Relaxed point defects in LaZrPt (P4/nmm)

Each is one defect in a periodic cell, named by the atoms that it adds and removes. Nearby atoms may have rearranged, and its site needn't be the most stable one. Unless it was free, the lattice is the bulk crystal's, which may come from another functional.

One interstitial H atom (HLa4Pt4Zr4), relaxed in r2SCAN with the lattice free:
13
Lattice="-4.7458 -4.7458 0 -9.4917 0 0 23.7292 0 -6.9603" pbc="T T T"
Zr 13.054 -3.56 -6.941
Zr 17.799 -3.56 -6.916
Zr 15.427 -1.187 -6.929
Zr 20.172 -1.187 -6.929
Pt 10.641 -3.56 -5.616
Pt 15.466 -3.56 -5.616
La 13.054 -1.264 -4.26
La 8.308 -1.111 -4.26
H 3.562 -3.56 -3.449
La -3.633 -3.56 -2.637
La 1.265 -3.56 -2.637
Pt -1.184 -1.227 -1.282
Pt -5.93 -1.148 -1.282
